Relaxed structures: I-42m Ag2BaGeS4(001) on Fm-3m KI(100)

1 cell of Ag2BaGeS4(001) on 2 of KI(100), with [010] along [001]; the film is strained by +2.9% and +2.9% in the plane and −3.2% along its normal. The learned potential PET-MAD placed the film on the substrate, for up to three pairs of terminations. DFT then relaxed up to 6 Å on each side of the interface, with the rest of the substrate held and the rest of the film rigid, and the same atoms of each slab alone.

The interface (12 Ag, 6 Ba, 6 Ge, 12 I, 12 K and 24 S atoms), relaxed in r2SCAN+rVV10:
72
Lattice="4.9589 4.9589 0 -4.9589 4.9589 0 0 0 56" pbc="T T F"
I 0.001 0.001 6.914
K -2.477 2.482 6.949
K 2.482 2.482 6.949
I 0.001 4.96 6.914
I 2.476 2.48 10.437
K -4.947 4.968 10.42
K 0.012 4.968 10.42
I 2.476 7.439 10.437
I 0 0 13.934
K -2.479 2.479 13.934
K 2.479 2.479 13.934
I 0 4.959 13.934
K 0 0 17.441
I -2.479 2.479 17.441
I 2.479 2.479 17.441
K 0 4.959 17.441
I -0.013 4.846 20.906
I -4.93 4.981 20.909
K -2.397 7.416 21.005
K 2.415 7.369 20.994
K 0.098 0.126 24.327
K -0.077 4.649 24.32
I 2.238 7.269 24.617
I -2.215 7.422 24.653
Ag 2.468 4.846 27.269
S -0.132 0.431 27.357
S 0.106 4.311 27.353
Ge -0.015 2.372 28.444
Ba -0.014 7.328 28.46
S 1.856 2.312 29.681
S -1.883 2.434 29.683
Ag -2.491 4.855 30.436
Ag 2.468 4.852 30.355
S 0.008 5.481 31.093
S -0.031 9.178 31.091
Ba -0.013 2.37 32.33
Ge -0.012 7.33 32.328
S -1.873 7.333 33.561
S 1.847 7.328 33.565
Ag -2.491 4.854 34.265
Ag 2.469 4.851 34.265
S -0.012 0.508 34.969
S -0.01 4.232 34.968
Ge -0.012 2.371 36.2
Ba -0.013 7.329 36.201
S -1.873 2.374 37.433
S 1.847 2.369 37.437
Ag -2.49 4.851 38.137
Ag 2.468 4.854 38.136
S -0.012 5.467 38.841
S -0.01 9.191 38.839
Ba -0.013 2.37 40.073
Ge -0.012 7.33 40.071
S -1.873 7.333 41.304
S 1.847 7.328 41.308
Ag -2.491 4.854 42.008
Ag 2.469 4.851 42.008
S -0.012 0.508 42.713
S -0.01 4.232 42.711
Ge -0.012 2.371 43.943
Ba -0.013 7.329 43.944
S 1.847 2.345 45.167
S -1.875 2.403 45.163
Ag -2.49 4.855 45.904
Ag 2.458 4.857 45.907
S 0.065 5.479 46.64
S -0.096 9.193 46.618
Ba -0.02 2.369 47.725
Ge -0.015 7.344 47.912
Ag -2.493 4.873 48.919
S 1.899 7.519 49.048
S -1.923 7.186 49.056

The strained slab of I-42m Ag2BaGeS4(001) alone (12 Ag, 6 Ba, 6 Ge and 24 S atoms), relaxed in r2SCAN+rVV10:
48
Lattice="4.9589 4.9589 0 -4.9589 4.9589 0 0 0 35.84" pbc="T T F"
S -0.177 0.456 7.011
S 0.156 4.277 6.999
Ag 2.47 4.845 7.139
Ge -0.013 2.369 8.144
Ba -0.012 7.324 8.331
S 1.845 2.293 9.428
S -1.867 2.454 9.43
Ag -2.494 4.857 10.135
Ag 2.479 4.864 10.162
S 0.02 5.464 10.891
S -0.038 9.186 10.894
Ba -0.012 2.365 12.115
Ge -0.01 7.324 12.114
S -1.872 7.327 13.347
S 1.849 7.322 13.351
Ag -2.489 4.848 14.05
Ag 2.471 4.845 14.051
S -0.011 0.503 14.755
S -0.009 4.226 14.753
Ge -0.01 2.365 15.985
Ba -0.012 7.324 15.987
S -1.871 2.368 17.218
S 1.849 2.363 17.222
Ag -2.488 4.845 17.922
Ag 2.469 4.848 17.922
S -0.011 5.462 18.626
S -0.009 9.185 18.625
Ba -0.012 2.365 19.858
Ge -0.01 7.324 19.857
S -1.872 7.327 21.09
S 1.849 7.322 21.094
Ag -2.489 4.848 21.793
Ag 2.471 4.845 21.794
S -0.011 0.503 22.498
S -0.009 4.226 22.496
Ge -0.01 2.365 23.728
Ba -0.012 7.324 23.73
S -1.873 2.397 24.948
S 1.848 2.339 24.953
Ag -2.488 4.85 25.689
Ag 2.46 4.852 25.693
S 0.067 5.473 26.425
S -0.094 9.187 26.403
Ba -0.019 2.363 27.51
Ge -0.013 7.338 27.697
Ag -2.491 4.868 28.705
S -1.921 7.181 28.841
S 1.901 7.514 28.834
